Relaxed structures from a DFT study of In in place of Al at the 180° domain wall on (21-30) in wurtzite AlN

They can include metastable forms and reference structures, such as a clean host or a free molecule. Learned potentials proposed many of the starting structures, and made any amorphous part.

The defect with the wall at one place (Al107InN108), relaxed in r2SCAN+rVV10:
216
Lattice="9.9454 0 0 0 8.2116 0 -0.0002 2.931 27.5021" pbc="T T T"
N 2.642 0.241 0.372
N 7.615 0.241 0.373
Al 4.556 0.252 0.378
Al 9.529 0.252 0.378
N 0.156 1.982 0.71
Al 2.07 1.97 0.714
N 5.128 1.982 0.712
Al 7.042 1.97 0.715
N 2.64 5.528 1.393
Al 4.559 5.529 1.402
N 7.612 5.528 1.394
Al 9.531 5.53 1.399
N 0.17 7.278 1.704
Al 2.056 7.272 1.697
N 5.143 7.278 1.706
Al 7.028 7.272 1.698
N 2.654 2.59 2.383
Al 4.544 2.588 2.38
N 7.627 2.59 2.384
Al 9.517 2.588 2.377
N 0.169 4.34 2.717
Al 2.06 4.346 2.714
N 5.141 4.34 2.722
Al 7.032 4.346 2.716
N 2.651 7.866 3.393
Al 4.547 7.868 3.399
N 7.623 7.867 3.394
Al 9.519 7.868 3.396
N 0.165 1.413 3.729
Al 2.063 1.412 3.734
N 5.138 1.414 3.734
Al 7.035 1.412 3.736
N 2.653 4.931 4.408
Al 4.549 4.931 4.414
N 7.624 4.931 4.41
Al 9.52 4.931 4.406
N 0.166 6.689 4.741
Al 2.065 6.69 4.743
N 5.139 6.69 4.746
Al 7.037 6.691 4.745
N 2.654 1.999 5.423
Al 4.551 1.998 5.426
N 7.626 2 5.426
Al 9.523 1.998 5.419
N 0.168 3.757 5.748
Al 2.066 3.758 5.758
N 5.14 3.757 5.764
Al 7.036 3.758 5.762
N 2.654 7.277 6.436
Al 4.551 7.277 6.44
N 7.627 7.278 6.438
Al 9.524 7.276 6.434
N 0.169 0.822 6.767
Al 2.066 0.824 6.774
N 5.141 0.824 6.779
Al 7.038 0.825 6.778
N 2.659 4.345 7.447
Al 9.524 4.346 7.432
Al 4.555 4.344 7.458
N 7.626 4.346 7.454
N 0.169 6.099 7.78
Al 2.066 6.101 7.785
N 5.141 6.105 7.793
Al 7.036 6.105 7.789
N 2.655 1.409 8.466
Al 4.553 1.411 8.471
N 7.631 1.411 8.47
Al 9.529 1.41 8.456
N 0.171 3.175 8.768
Al 2.067 3.17 8.793
N 5.146 3.169 8.81
Al 7.04 3.168 8.805
N 2.66 6.688 9.478
Al 4.55 6.689 9.49
N 7.631 6.694 9.482
Al 9.522 6.678 9.474
N 0.174 8.423 9.792
Al 2.065 8.44 9.818
N 5.148 8.445 9.824
Al 7.036 8.449 9.825
N 2.68 3.765 10.479
Al 4.559 3.767 10.507
N 7.636 3.764 10.503
Al 9.523 3.774 10.453
N 0.158 5.513 10.818
Al 2.082 5.503 10.809
N 5.129 5.514 10.82
Al 7.049 5.515 10.813
N 2.665 9.032 11.483
Al 9.532 9.044 11.451
Al 4.572 9.059 11.5
N 7.618 9.058 11.497
N 0.227 2.534 11.65
Al 2.122 2.561 11.795
N 5.142 2.586 11.845
Al 7.048 2.58 11.84
N 2.173 6.105 12.593
Al 5.229 6.13 12.597
N 7.131 6.13 12.587
Al 0.258 6.169 12.588
Al 2.742 7.842 12.936
N 4.654 7.856 12.944
Al 7.718 7.854 12.942
N 9.638 7.898 12.932
In 0.144 3.175 13.632
N 2.339 3.157 13.569
Al 5.212 3.181 13.631
N 7.176 3.183 13.636
Al 2.785 4.929 13.919
N 4.672 4.949 13.942
Al 7.676 4.977 13.948
N 9.54 5.141 13.978
Al 0.261 8.412 14.647
N 2.155 8.449 14.618
Al 5.234 8.437 14.62
N 7.116 8.431 14.623
Al 2.78 1.988 14.95
N 4.672 1.986 14.975
Al 7.669 1.972 15.002
N 9.535 1.861 15.13
N 2.16 5.508 15.622
Al 0.262 5.541 15.671
Al 5.226 5.524 15.654
N 7.111 5.523 15.662
Al 2.742 7.272 15.979
N 4.634 7.279 15.985
Al 7.718 7.274 15.993
N 9.614 7.272 16.021
N 2.157 2.574 16.646
Al 0.259 2.561 16.714
Al 5.225 2.583 16.676
N 7.11 2.585 16.688
Al 2.738 4.339 16.987
N 4.633 4.343 16.997
Al 7.712 4.342 17
N 9.615 4.333 16.997
Al 0.256 7.866 17.698
N 2.153 7.859 17.674
Al 5.227 7.863 17.677
N 7.125 7.866 17.681
Al 2.742 9.618 18.014
N 4.635 9.619 18.022
Al 7.715 9.622 18.031
N 9.612 9.615 18.063
Al 0.255 4.927 18.695
N 2.152 4.926 18.684
Al 5.229 4.929 18.689
N 7.127 4.93 18.694
Al 2.743 6.686 19.027
N 4.641 6.687 19.029
Al 7.715 6.689 19.033
N 9.613 6.683 19.04
Al 0.26 10.208 19.734
N 2.157 10.208 19.709
Al 5.228 10.208 19.712
N 7.124 10.209 19.719
Al 2.745 3.756 20.041
N 4.641 3.757 20.043
Al 7.716 3.756 20.047
N 9.614 3.756 20.05
Al 0.258 7.274 20.728
N 2.156 7.274 20.72
Al 5.231 7.275 20.721
N 7.128 7.276 20.724
Al 2.746 9.033 21.061
N 4.642 9.033 21.063
Al 7.717 9.034 21.067
N 9.615 9.03 21.076
Al 0.259 4.344 21.739
N 2.157 4.343 21.733
Al 5.232 4.342 21.735
N 7.129 4.344 21.738
Al 2.747 6.101 22.073
N 4.643 6.101 22.073
Al 7.719 6.101 22.075
N 9.616 6.1 22.078
Al 0.26 9.62 22.762
N 2.159 9.622 22.753
Al 5.232 9.621 22.755
N 7.13 9.622 22.758
Al 2.749 3.17 23.084
N 4.645 3.17 23.087
Al 7.721 3.17 23.086
N 9.617 3.17 23.09
Al 0.262 6.689 23.766
N 2.159 6.686 23.764
Al 5.234 6.688 23.763
N 7.131 6.687 23.767
Al 2.751 8.444 24.1
N 4.646 8.445 24.105
Al 7.723 8.444 24.103
N 9.619 8.444 24.11
Al 0.265 3.755 24.784
N 2.156 3.76 24.776
Al 5.237 3.755 24.782
N 7.128 3.76 24.777
Al 2.753 5.512 25.119
N 4.643 5.51 25.115
Al 7.726 5.512 25.12
N 9.615 5.51 25.116
Al 0.269 9.04 25.803
N 2.155 9.034 25.793
Al 5.241 9.04 25.801
N 7.127 9.034 25.794
Al 2.739 10.783 26.097
N 4.658 10.785 26.104
Al 7.71 10.783 26.098
N 9.63 10.785 26.105
Al 0.255 6.13 26.784
N 2.169 6.118 26.786
Al 5.227 6.13 26.784
N 7.142 6.118 26.788
Al 2.742 7.849 27.12
Al 7.713 7.848 27.121
N 4.655 7.859 27.126
N 9.627 7.859 27.125

The defect with the wall at one place (Al107InN108), relaxed in r2SCAN+rVV10:
216
Lattice="9.9454 0 0 0 8.2116 0 -0.0002 2.931 27.5021" pbc="T T T"
N 2.643 0.241 0.373
N 7.615 0.241 0.373
Al 4.556 0.252 0.378
Al 9.529 0.252 0.378
N 0.156 1.982 0.711
Al 2.071 1.97 0.714
N 5.128 1.982 0.712
Al 7.042 1.971 0.715
N 2.64 5.528 1.392
Al 4.559 5.53 1.401
N 7.612 5.528 1.393
Al 9.531 5.53 1.399
N 0.17 7.278 1.704
Al 2.056 7.272 1.697
N 5.143 7.278 1.706
Al 7.028 7.273 1.698
N 2.654 2.591 2.383
Al 4.544 2.588 2.379
N 7.627 2.591 2.384
Al 9.516 2.588 2.377
N 0.169 4.341 2.716
Al 2.059 4.346 2.714
N 5.141 4.341 2.721
Al 7.031 4.346 2.715
N 2.65 7.867 3.393
Al 4.546 7.869 3.399
N 7.623 7.867 3.393
Al 9.519 7.869 3.396
N 0.165 1.413 3.729
Al 2.062 1.412 3.734
N 5.137 1.414 3.734
Al 7.034 1.412 3.735
N 2.652 4.932 4.407
Al 4.548 4.932 4.413
N 7.624 4.932 4.409
Al 9.519 4.932 4.405
N 0.165 6.69 4.742
Al 2.064 6.691 4.744
N 5.138 6.691 4.747
Al 7.036 6.692 4.745
N 2.653 1.999 5.424
Al 4.55 1.999 5.426
N 7.625 2 5.425
Al 9.522 1.999 5.419
N 0.167 3.757 5.745
Al 2.064 3.759 5.756
N 5.139 3.758 5.761
Al 7.035 3.759 5.759
N 2.653 7.278 6.438
Al 4.549 7.279 6.439
N 7.625 7.28 6.437
Al 9.523 7.278 6.434
N 0.167 0.824 6.768
Al 2.064 0.825 6.775
N 5.139 0.826 6.779
Al 7.037 0.827 6.778
N 2.657 4.346 7.444
N 7.624 4.347 7.449
Al 9.521 4.346 7.428
Al 4.552 4.345 7.453
N 0.167 6.097 7.78
Al 2.066 6.101 7.789
N 5.138 6.105 7.792
Al 7.035 6.106 7.788
N 2.653 1.413 8.47
Al 4.553 1.413 8.473
N 7.629 1.414 8.471
Al 9.529 1.411 8.46
N 0.169 3.179 8.765
Al 2.066 3.176 8.793
N 5.144 3.173 8.806
Al 7.038 3.173 8.802
N 2.651 6.683 9.483
Al 4.547 6.693 9.483
N 7.625 6.69 9.479
Al 9.522 6.679 9.469
N 0.167 8.425 9.795
Al 2.064 8.44 9.814
N 5.143 8.45 9.826
Al 7.037 8.449 9.819
Al 9.523 3.769 10.448
N 2.674 3.773 10.477
Al 4.558 3.764 10.501
N 7.631 3.768 10.498
N 0.164 5.519 10.849
N 5.14 5.52 10.837
Al 7.025 5.522 10.834
Al 2.063 5.516 10.85
N 2.674 9.017 11.506
Al 4.553 9.043 11.525
N 7.632 9.044 11.518
Al 9.52 9.021 11.479
N 0.222 2.524 11.639
Al 2.124 2.564 11.787
N 5.137 2.583 11.837
Al 7.049 2.583 11.829
N 2.651 6.119 12.523
Al 4.57 6.14 12.514
N 7.579 6.139 12.5
Al 9.495 6.184 12.504
N 0.156 7.899 12.855
Al 2.074 7.856 12.853
N 5.121 7.875 12.864
Al 7.03 7.869 12.855
In 0.142 3.175 13.616
N 2.332 3.152 13.564
Al 5.218 3.183 13.622
N 7.173 3.177 13.628
Al 2.779 4.906 13.955
N 4.696 4.936 13.958
Al 7.658 4.961 13.972
N 9.553 5.119 14.014
N 2.171 8.45 14.641
N 7.126 8.432 14.648
Al 0.249 8.412 14.675
Al 5.217 8.446 14.655
Al 2.781 1.981 14.945
N 4.669 1.992 14.971
Al 7.675 1.965 14.996
N 9.536 1.865 15.124
N 2.162 5.508 15.631
Al 0.269 5.538 15.677
Al 5.23 5.523 15.651
N 7.109 5.526 15.667
Al 2.745 7.272 15.977
N 4.631 7.273 15.988
Al 7.723 7.275 15.991
N 9.614 7.266 16.027
N 2.16 2.575 16.644
Al 0.261 2.562 16.712
Al 5.228 2.586 16.674
N 7.113 2.587 16.683
Al 2.743 4.335 16.995
N 4.636 4.344 17
Al 7.716 4.341 17.003
N 9.618 4.332 17.004
Al 0.259 7.865 17.703
N 2.156 7.856 17.676
Al 5.231 7.862 17.68
N 7.127 7.864 17.683
Al 2.744 9.617 18.012
N 4.638 9.618 18.019
Al 7.716 9.622 18.028
N 9.614 9.615 18.061
Al 0.257 4.925 18.699
N 2.155 4.926 18.688
Al 5.232 4.928 18.691
N 7.13 4.929 18.696
Al 2.746 6.685 19.029
N 4.643 6.686 19.031
Al 7.717 6.689 19.034
N 9.615 6.682 19.043
Al 0.262 10.207 19.733
N 2.159 10.207 19.708
Al 5.23 10.207 19.711
N 7.126 10.208 19.718
Al 2.747 3.755 20.043
N 4.643 3.755 20.044
Al 7.718 3.755 20.048
N 9.616 3.755 20.053
Al 0.26 7.273 20.73
N 2.158 7.274 20.722
Al 5.233 7.274 20.723
N 7.13 7.275 20.726
Al 2.748 9.033 21.061
N 4.644 9.032 21.062
Al 7.719 9.034 21.066
N 9.617 9.03 21.076
Al 0.261 4.343 21.741
N 2.159 4.342 21.735
Al 5.234 4.341 21.736
N 7.13 4.343 21.738
Al 2.748 6.101 22.074
N 4.645 6.1 22.074
Al 7.72 6.101 22.076
N 9.617 6.099 22.08
Al 0.262 9.62 22.762
N 2.16 9.621 22.754
Al 5.234 9.62 22.755
N 7.131 9.622 22.757
Al 2.75 3.169 23.085
N 4.646 3.169 23.087
Al 7.723 3.17 23.087
N 9.619 3.169 23.091
Al 0.263 6.688 23.767
N 2.161 6.686 23.765
Al 5.236 6.688 23.764
N 7.133 6.686 23.767
Al 2.752 8.443 24.1
N 4.647 8.445 24.105
Al 7.724 8.443 24.102
N 9.62 8.444 24.11
Al 0.266 3.755 24.785
N 2.157 3.76 24.776
Al 5.238 3.754 24.782
N 7.129 3.76 24.778
Al 2.754 5.512 25.12
N 4.644 5.51 25.115
Al 7.727 5.512 25.121
N 9.616 5.51 25.117
Al 0.27 9.04 25.803
N 2.155 9.034 25.793
Al 5.242 9.04 25.801
N 7.127 9.034 25.794
Al 2.739 10.783 26.097
N 4.659 10.785 26.105
Al 7.711 10.783 26.098
N 9.631 10.784 26.106
Al 0.255 6.13 26.785
N 2.17 6.118 26.787
Al 5.228 6.13 26.784
N 7.142 6.118 26.788
Al 2.742 7.849 27.12
Al 7.714 7.848 27.121
N 4.656 7.859 27.125
N 9.627 7.859 27.125

The defect with the wall at one place (Al107InN108), relaxed in r2SCAN+rVV10:
216
Lattice="9.9454 0 0 0 8.2116 0 -0.0002 2.931 27.5021" pbc="T T T"
N 2.647 0.241 0.375
N 7.619 0.241 0.375
Al 4.56 0.252 0.38
Al 9.533 0.252 0.38
N 0.16 1.982 0.712
Al 2.074 1.97 0.716
N 5.132 1.982 0.713
Al 7.046 1.97 0.716
N 2.644 5.528 1.394
Al 4.563 5.53 1.403
N 7.615 5.528 1.395
Al 9.535 5.53 1.401
N 0.174 7.278 1.706
Al 2.06 7.272 1.699
N 5.146 7.278 1.708
Al 7.032 7.272 1.7
N 2.658 2.591 2.385
Al 4.547 2.588 2.381
N 7.63 2.591 2.385
Al 9.52 2.588 2.378
N 0.172 4.341 2.719
Al 2.063 4.347 2.716
N 5.145 4.341 2.724
Al 7.035 4.346 2.717
N 2.654 7.867 3.395
Al 4.55 7.869 3.401
N 7.626 7.867 3.396
Al 9.522 7.869 3.398
N 0.168 1.414 3.731
Al 2.065 1.413 3.735
N 5.141 1.415 3.735
Al 7.038 1.413 3.737
N 2.656 4.933 4.409
Al 4.551 4.932 4.414
N 7.627 4.932 4.412
Al 9.523 4.933 4.407
N 0.168 6.69 4.744
Al 2.067 6.692 4.746
N 5.141 6.691 4.749
Al 7.039 6.692 4.748
N 2.656 2.001 5.425
Al 4.553 2 5.426
N 7.628 2 5.427
Al 9.526 1.999 5.42
N 0.17 3.758 5.748
Al 2.067 3.76 5.758
N 5.142 3.758 5.763
Al 7.038 3.759 5.763
N 2.656 7.28 6.439
Al 4.553 7.279 6.441
N 7.628 7.278 6.442
Al 9.526 7.278 6.436
N 0.171 0.824 6.768
Al 2.067 0.827 6.776
N 5.142 0.826 6.779
Al 7.04 0.826 6.779
N 2.66 4.349 7.447
Al 9.524 4.348 7.431
Al 4.555 4.347 7.453
N 7.627 4.346 7.455
N 0.171 6.099 7.782
Al 2.069 6.104 7.789
N 5.143 6.105 7.795
Al 7.039 6.104 7.795
N 2.656 1.417 8.469
Al 4.554 1.414 8.471
N 7.632 1.412 8.472
Al 9.53 1.411 8.457
N 0.17 3.178 8.767
Al 2.068 3.179 8.797
N 5.147 3.173 8.805
Al 7.042 3.17 8.81
N 2.658 6.692 9.482
Al 4.556 6.692 9.488
N 7.629 6.687 9.491
Al 9.527 6.681 9.473
N 0.171 8.429 9.793
Al 2.067 8.449 9.815
Al 7.039 8.449 9.822
N 5.146 8.452 9.822
Al 9.525 3.768 10.447
N 2.674 3.779 10.479
Al 4.559 3.771 10.491
N 7.625 3.751 10.513
N 0.165 5.521 10.845
Al 2.067 5.524 10.839
N 5.148 5.524 10.847
Al 7.041 5.514 10.847
N 2.675 9.031 11.507
Al 4.555 9.03 11.518
N 7.627 9.039 11.52
Al 9.521 9.023 11.473
N 0.249 2.527 11.651
Al 2.114 2.581 11.813
N 5.112 2.585 11.848
Al 7.002 2.575 11.868
N 2.672 6.13 12.524
Al 4.548 6.126 12.539
Al 9.515 6.162 12.535
N 7.626 6.095 12.551
N 0.149 7.904 12.846
Al 2.072 7.872 12.843
N 5.132 7.866 12.856
Al 7.048 7.855 12.858
N 2.611 3.195 13.533
Al 4.565 3.198 13.541
In 9.639 3.193 13.534
N 7.45 3.148 13.585
Al 7.003 4.919 13.887
Al 2.127 4.976 13.891
N 5.086 4.95 13.89
N 0.234 5.14 13.912
N 2.166 8.444 14.638
N 7.128 8.422 14.648
Al 5.221 8.458 14.642
Al 0.25 8.412 14.667
Al 7.669 1.941 15.017
Al 2.735 1.971 14.982
N 4.645 1.984 14.979
N 9.567 1.858 15.133
Al 0.294 5.547 15.714
N 2.214 5.528 15.692
Al 5.207 5.53 15.68
N 7.129 5.514 15.667
Al 2.764 7.282 15.985
N 4.644 7.286 15.986
Al 7.726 7.255 15.98
N 9.613 7.261 16.019
Al 0.266 2.565 16.711
N 2.158 2.584 16.663
Al 5.231 2.583 16.661
N 7.114 2.58 16.684
Al 2.762 4.338 17.009
N 4.647 4.336 17.007
Al 7.721 4.337 16.991
N 9.621 4.331 17
Al 0.263 7.868 17.699
N 2.16 7.866 17.68
Al 5.242 7.866 17.681
N 7.137 7.859 17.678
Al 2.751 9.62 18.023
N 4.645 9.621 18.019
Al 7.721 9.617 18.029
N 9.617 9.616 18.062
Al 0.264 4.924 18.702
N 2.161 4.926 18.698
Al 5.244 4.926 18.696
N 7.14 4.925 18.692
Al 2.751 6.687 19.029
N 4.65 6.686 19.027
Al 7.725 6.685 19.031
N 9.623 6.682 19.039
Al 0.267 10.206 19.734
N 2.164 10.209 19.715
Al 5.237 10.207 19.711
N 7.132 10.206 19.718
Al 2.753 3.756 20.05
N 4.65 3.755 20.047
Al 7.724 3.753 20.047
N 9.621 3.754 20.054
Al 0.266 7.272 20.729
N 2.164 7.274 20.724
Al 5.239 7.274 20.722
N 7.136 7.273 20.723
Al 2.754 9.032 21.064
N 4.65 9.032 21.063
Al 7.724 9.031 21.067
N 9.622 9.029 21.076
Al 0.266 4.342 21.743
N 2.164 4.343 21.74
Al 5.24 4.341 21.738
N 7.136 4.342 21.738
Al 2.754 6.101 22.076
N 4.65 6.1 22.074
Al 7.726 6.1 22.076
N 9.623 6.099 22.079
Al 0.266 9.619 22.763
N 2.165 9.621 22.757
Al 5.239 9.62 22.756
N 7.136 9.62 22.758
Al 2.755 3.169 23.088
N 4.651 3.168 23.09
Al 7.727 3.168 23.088
N 9.623 3.168 23.092
Al 0.268 6.688 23.768
N 2.165 6.686 23.767
Al 5.241 6.688 23.765
N 7.138 6.686 23.767
Al 2.757 8.443 24.103
N 4.652 8.444 24.107
Al 7.729 8.443 24.103
N 9.624 8.443 24.111
Al 0.27 3.754 24.786
N 2.161 3.759 24.779
Al 5.243 3.754 24.784
N 7.134 3.759 24.779
Al 2.759 5.512 25.122
N 4.648 5.509 25.116
Al 7.731 5.511 25.122
N 9.621 5.509 25.118
Al 0.274 9.039 25.805
N 2.16 9.034 25.795
Al 5.246 9.039 25.803
N 7.132 9.034 25.796
Al 2.743 10.782 26.099
N 4.663 10.784 26.107
Al 7.715 10.782 26.1
N 9.635 10.784 26.107
Al 0.259 6.13 26.786
N 2.174 6.118 26.788
Al 5.232 6.13 26.785
N 7.146 6.117 26.789
Al 2.746 7.848 27.122
Al 7.717 7.848 27.122
N 4.66 7.859 27.127
N 9.631 7.859 27.127

The defect with the wall at one place (Al107InN108), relaxed in r2SCAN+rVV10:
216
Lattice="9.9454 0 0 0 8.2116 0 -0.0002 2.931 27.5021" pbc="T T T"
N 2.647 0.241 0.375
N 7.619 0.241 0.374
Al 4.561 0.253 0.381
Al 9.533 0.252 0.38
N 0.159 1.983 0.712
Al 2.074 1.97 0.717
N 5.132 1.983 0.714
Al 7.046 1.97 0.716
N 2.643 5.528 1.395
Al 4.562 5.53 1.404
N 7.614 5.527 1.395
Al 9.534 5.53 1.401
N 0.173 7.278 1.706
Al 2.059 7.272 1.699
N 5.145 7.278 1.709
Al 7.031 7.272 1.699
N 2.656 2.59 2.386
Al 4.545 2.588 2.381
N 7.628 2.59 2.386
Al 9.518 2.588 2.379
N 0.17 4.341 2.72
Al 2.061 4.346 2.717
N 5.143 4.341 2.725
Al 7.033 4.346 2.717
N 2.651 7.867 3.396
Al 4.547 7.868 3.401
N 7.623 7.867 3.396
Al 9.519 7.868 3.398
N 0.165 1.413 3.732
Al 2.062 1.412 3.736
N 5.137 1.414 3.736
Al 7.034 1.412 3.737
N 2.652 4.931 4.411
Al 4.547 4.931 4.415
N 7.623 4.931 4.412
Al 9.519 4.931 4.408
N 0.164 6.69 4.744
Al 2.063 6.691 4.746
N 5.137 6.69 4.749
Al 7.035 6.691 4.747
N 2.651 1.999 5.427
Al 4.548 1.998 5.428
N 7.623 1.999 5.427
Al 9.521 1.998 5.421
N 0.165 3.756 5.751
Al 2.062 3.758 5.761
N 5.137 3.757 5.764
Al 7.033 3.758 5.762
N 2.65 7.278 6.44
Al 4.547 7.278 6.441
N 7.622 7.277 6.441
Al 9.52 7.277 6.435
N 0.164 0.823 6.77
Al 2.061 0.825 6.778
N 5.136 0.825 6.781
Al 7.033 0.825 6.779
Al 9.517 4.345 7.435
N 2.652 4.345 7.451
Al 4.547 4.344 7.455
N 7.62 4.345 7.453
N 0.163 6.098 7.782
Al 2.061 6.102 7.79
N 5.135 6.103 7.794
Al 7.031 6.103 7.792
N 2.648 1.413 8.472
Al 4.545 1.412 8.473
N 7.623 1.411 8.471
Al 9.521 1.41 8.46
N 0.161 3.175 8.773
Al 2.058 3.175 8.803
N 5.137 3.172 8.809
Al 7.032 3.17 8.805
N 2.649 6.689 9.482
Al 4.546 6.689 9.486
N 7.62 6.687 9.485
Al 9.517 6.681 9.471
N 0.161 8.429 9.797
Al 2.058 8.445 9.822
N 5.136 8.447 9.824
Al 7.032 8.447 9.822
N 2.656 3.772 10.49
Al 4.542 3.767 10.496
N 7.615 3.755 10.506
Al 9.518 3.763 10.458
N 0.154 5.521 10.84
Al 2.056 5.522 10.839
N 5.138 5.522 10.845
Al 7.032 5.518 10.841
N 2.657 9.02 11.515
Al 4.542 9.027 11.516
N 7.615 9.038 11.517
Al 9.516 9.026 11.477
N 0.226 2.535 11.685
Al 2.094 2.575 11.829
Al 6.977 2.575 11.836
N 5.09 2.583 11.853
N 2.658 6.123 12.523
Al 4.537 6.117 12.536
N 7.617 6.105 12.541
Al 9.514 6.147 12.53
N 0.157 7.899 12.868
Al 2.051 7.87 12.881
N 5.146 7.867 12.88
Al 7.033 7.867 12.884
N 2.624 3.169 13.564
Al 4.529 3.177 13.572
N 7.415 3.165 13.559
In 9.52 3.174 13.578
N 5.065 4.945 13.889
Al 6.977 4.941 13.865
Al 2.115 4.959 13.883
N 0.22 5.113 13.903
N 2.654 8.438 14.557
Al 9.532 8.431 14.581
Al 4.555 8.461 14.557
N 7.61 8.458 14.566
Al 2.115 1.962 14.934
N 5.074 1.99 14.925
Al 6.98 1.96 14.91
N 0.227 1.864 15.045
N 7.128 5.51 15.65
N 2.209 5.519 15.685
Al 5.211 5.532 15.675
Al 0.294 5.554 15.699
Al 7.707 7.238 16.007
Al 2.76 7.255 16.014
N 4.671 7.271 16.009
N 9.617 7.251 16.033
Al 0.297 2.579 16.745
N 2.218 2.597 16.711
Al 5.212 2.593 16.705
N 7.137 2.582 16.678
Al 2.778 4.342 17.011
N 4.657 4.347 17.012
Al 7.734 4.329 16.974
N 9.63 4.333 16.993
Al 0.272 7.872 17.685
N 2.166 7.871 17.683
Al 5.253 7.866 17.681
N 7.14 7.865 17.68
Al 2.771 9.62 18.032
N 4.657 9.614 18.034
Al 7.733 9.623 18.011
N 9.624 9.617 18.052
Al 0.272 4.932 18.698
N 2.169 4.934 18.7
Al 5.256 4.935 18.7
N 7.153 4.928 18.681
Al 2.759 6.691 19.036
N 4.658 6.69 19.033
Al 7.736 6.687 19.031
N 9.632 6.69 19.036
Al 0.275 10.207 19.732
N 2.172 10.209 19.722
Al 5.251 10.208 19.72
N 7.145 10.207 19.71
Al 2.76 3.758 20.048
N 4.659 3.757 20.046
Al 7.734 3.756 20.04
N 9.631 3.757 20.048
Al 0.274 7.275 20.728
N 2.171 7.278 20.727
Al 5.247 7.276 20.725
N 7.144 7.275 20.722
Al 2.761 9.035 21.07
N 4.658 9.034 21.068
Al 7.732 9.034 21.063
N 9.629 9.031 21.074
Al 0.274 4.344 21.74
N 2.171 4.345 21.74
Al 5.247 4.343 21.738
N 7.144 4.343 21.734
Al 2.76 6.102 22.077
N 4.657 6.101 22.076
Al 7.732 6.101 22.075
N 9.629 6.101 22.078
Al 0.272 9.621 22.763
N 2.17 9.623 22.76
Al 5.245 9.622 22.759
N 7.143 9.622 22.755
Al 2.761 3.171 23.089
N 4.657 3.171 23.09
Al 7.733 3.171 23.085
N 9.629 3.17 23.09
Al 0.273 6.689 23.767
N 2.17 6.687 23.768
Al 5.246 6.689 23.766
N 7.143 6.687 23.766
Al 2.761 8.444 24.105
N 4.657 8.445 24.108
Al 7.733 8.444 24.102
N 9.629 8.445 24.11
Al 0.274 3.755 24.785
N 2.165 3.761 24.779
Al 5.247 3.755 24.785
N 7.138 3.76 24.777
Al 2.762 5.513 25.122
N 4.652 5.511 25.117
Al 7.734 5.513 25.121
N 9.624 5.511 25.117
Al 0.276 9.04 25.805
N 2.162 9.035 25.796
Al 5.249 9.04 25.804
N 7.135 9.034 25.794
Al 2.746 10.783 26.1
N 4.665 10.786 26.107
Al 7.718 10.783 26.098
N 9.637 10.785 26.107
Al 0.261 6.131 26.786
N 2.175 6.118 26.789
Al 5.233 6.131 26.787
N 7.148 6.117 26.788
Al 2.747 7.849 27.123
Al 7.719 7.848 27.122
N 4.661 7.86 27.128
N 9.633 7.86 27.127
